Relaxed surfaces of W6Fe6C (Fd-3m)

Miller indices refer to the conventional cell with roughly a = 10.9 Å. A slab's termination, or an adsorbate's site, needn't be the most stable one. Unless it was free, the lattice is the bulk crystal's, which may come from another functional.

A (100) slab with F added as an adsorbate (8 C, 1 F, 48 Fe and 48 W atoms, net moment 121.1 μB), relaxed in r2SCAN with the first 54 atoms held:
105
Lattice="7.7911 0 0 0 15.5823 0 0 0 25.7583" pbc="T T F"
Fe 2.346 1.948 6.181
Fe 5.446 1.948 6.181
Fe 0 0.641 6.478
Fe 0 3.254 6.478
Fe 0 8.354 6.508
Fe 0 11.124 6.508
W 0 5.825 7.151
W 0 13.653 7.151
C 3.896 5.827 7.388
C 3.896 13.651 7.388
W 2.419 4.341 7.594
W 5.373 4.341 7.594
W 2.419 15.137 7.594
W 5.373 15.137 7.594
W 2.425 7.319 7.654
W 5.366 7.319 7.654
W 2.425 12.159 7.654
W 5.366 12.159 7.654
Fe 1.324 9.739 8.124
Fe 6.467 9.739 8.124
W 3.896 1.948 8.18
W 3.896 9.739 8.185
Fe 1.255 1.948 8.276
Fe 6.536 1.948 8.276
Fe 0 7.844 8.844
Fe 0 11.634 8.844
Fe 0 0.024 8.853
Fe 0 3.872 8.853
Fe 1.264 5.841 9.404
Fe 6.527 5.841 9.404
Fe 1.264 13.637 9.404
Fe 6.527 13.637 9.404
W 3.896 5.85 9.713
W 3.896 13.628 9.713
W 2.362 0.439 10.247
W 5.429 0.439 10.247
W 2.362 3.456 10.247
W 5.429 3.456 10.247
W 2.349 8.236 10.234
W 5.442 8.236 10.234
W 2.349 11.242 10.234
W 5.442 11.242 10.234
C 3.896 1.948 10.295
C 3.896 9.739 10.26
W 0 1.948 10.822
W 0 9.739 10.841
Fe 0 7.136 11.141
Fe 0 12.342 11.141
Fe 0 4.57 11.153
Fe 0 14.908 11.153
Fe 1.948 5.855 11.629
Fe 5.843 5.855 11.629
Fe 1.948 13.623 11.629
Fe 5.843 13.623 11.629
Fe 3.896 4.571 12.102
Fe 3.896 7.135 12.115
Fe 3.896 12.341 12.128
Fe 3.896 14.907 12.102
W 3.896 1.951 12.434
W 3.896 9.741 12.422
W 1.538 0.437 13.017
W 6.253 0.437 13.017
C 0 1.944 12.966
W 1.533 3.454 13.009
W 6.258 3.454 13.009
W 1.551 8.234 13.027
W 6.24 8.234 13.027
C 0 9.732 12.993
W 1.549 11.238 13.017
W 6.242 11.238 13.017
W 0 5.847 13.547
W 0 13.639 13.526
Fe 2.63 5.837 13.854
Fe 5.161 5.837 13.854
Fe 2.643 13.641 13.868
Fe 5.148 13.641 13.868
Fe 3.896 0.035 14.398
Fe 3.896 3.873 14.404
Fe 3.896 7.832 14.415
Fe 3.896 11.639 14.433
Fe 2.637 1.954 14.979
Fe 5.154 1.954 14.979
W 0 1.945 15.08
W 0 9.708 15.061
Fe 2.581 9.729 15.144
Fe 5.21 9.729 15.144
W 1.443 12.13 15.536
W 6.348 12.13 15.536
W 1.475 7.308 15.612
W 6.317 7.308 15.612
W 1.474 4.335 15.667
W 6.317 4.335 15.667
W 1.499 15.117 15.656
W 6.292 15.117 15.656
C 0 13.654 15.847
C 0 5.821 15.875
W 3.896 5.813 16.107
W 3.896 13.647 16.216
Fe 3.896 0.646 16.768
Fe 3.896 3.25 16.783
Fe 3.896 8.348 16.765
Fe 3.896 11.068 16.789
Fe 1.556 1.935 17.077
Fe 6.235 1.935 17.077
F 3.896 12.729 18.014

A (100) slab (8 C, 48 Fe and 48 W atoms, net moment 121.3 μB), relaxed in r2SCAN with the first 54 atoms held:
104
Lattice="7.7911 0 0 0 15.5823 0 0 0 25.7583" pbc="T T F"
Fe 2.346 1.948 6.181
Fe 5.446 1.948 6.181
Fe 0 0.641 6.478
Fe 0 3.254 6.478
Fe 0 8.354 6.508
Fe 0 11.124 6.508
W 0 5.825 7.151
W 0 13.653 7.151
C 3.896 5.827 7.388
C 3.896 13.651 7.388
W 2.419 4.341 7.594
W 5.373 4.341 7.594
W 2.419 15.137 7.594
W 5.373 15.137 7.594
W 2.425 7.319 7.654
W 5.366 7.319 7.654
W 2.425 12.159 7.654
W 5.366 12.159 7.654
Fe 1.324 9.739 8.124
Fe 6.467 9.739 8.124
W 3.896 1.948 8.18
W 3.896 9.739 8.185
Fe 1.255 1.948 8.276
Fe 6.536 1.948 8.276
Fe 0 7.844 8.844
Fe 0 11.634 8.844
Fe 0 0.024 8.853
Fe 0 3.872 8.853
Fe 1.264 5.841 9.404
Fe 6.527 5.841 9.404
Fe 1.264 13.637 9.404
Fe 6.527 13.637 9.404
W 3.896 5.85 9.713
W 3.896 13.628 9.713
W 2.362 0.439 10.247
W 5.429 0.439 10.247
W 2.362 3.456 10.247
W 5.429 3.456 10.247
W 2.349 8.236 10.234
W 5.442 8.236 10.234
W 2.349 11.242 10.234
W 5.442 11.242 10.234
C 3.896 1.948 10.295
C 3.896 9.739 10.26
W 0 1.948 10.822
W 0 9.739 10.841
Fe 0 7.136 11.141
Fe 0 12.342 11.141
Fe 0 4.57 11.153
Fe 0 14.908 11.153
Fe 1.948 5.855 11.629
Fe 5.843 5.855 11.629
Fe 1.948 13.623 11.629
Fe 5.843 13.623 11.629
Fe 3.896 4.57 12.104
Fe 3.896 7.136 12.117
Fe 3.896 12.342 12.117
Fe 3.896 14.908 12.104
W 3.896 1.948 12.437
W 3.895 9.739 12.417
W 1.533 0.44 13.012
W 6.258 0.44 13.012
C 0 1.948 12.965
W 1.533 3.456 13.012
W 6.258 3.456 13.012
W 1.546 8.236 13.025
W 6.245 8.236 13.025
C 0 9.739 12.998
W 1.546 11.242 13.025
W 6.245 11.242 13.025
W 0 5.85 13.542
W 0 13.628 13.542
Fe 2.632 5.841 13.854
Fe 5.159 5.841 13.854
Fe 2.632 13.637 13.854
Fe 5.159 13.637 13.854
Fe 3.896 0.024 14.405
Fe 3.896 3.872 14.405
Fe 3.895 7.844 14.412
Fe 3.896 11.634 14.412
Fe 2.64 1.948 14.982
Fe 5.151 1.948 14.982
W 0 1.948 15.08
W 0 9.739 15.073
Fe 2.573 9.739 15.134
Fe 5.218 9.739 15.134
W 1.47 7.319 15.603
W 6.321 7.319 15.603
W 1.47 12.159 15.603
W 6.321 12.159 15.603
W 1.477 4.342 15.664
W 6.314 4.342 15.664
W 1.478 15.137 15.664
W 6.314 15.136 15.664
C 0 5.827 15.868
C 0 13.652 15.868
W 3.895 5.826 16.107
W 3.896 13.652 16.107
Fe 3.895 8.356 16.748
Fe 3.896 11.122 16.749
Fe 3.896 0.642 16.78
Fe 3.896 3.254 16.78
Fe 1.551 1.948 17.078
Fe 6.24 1.948 17.078
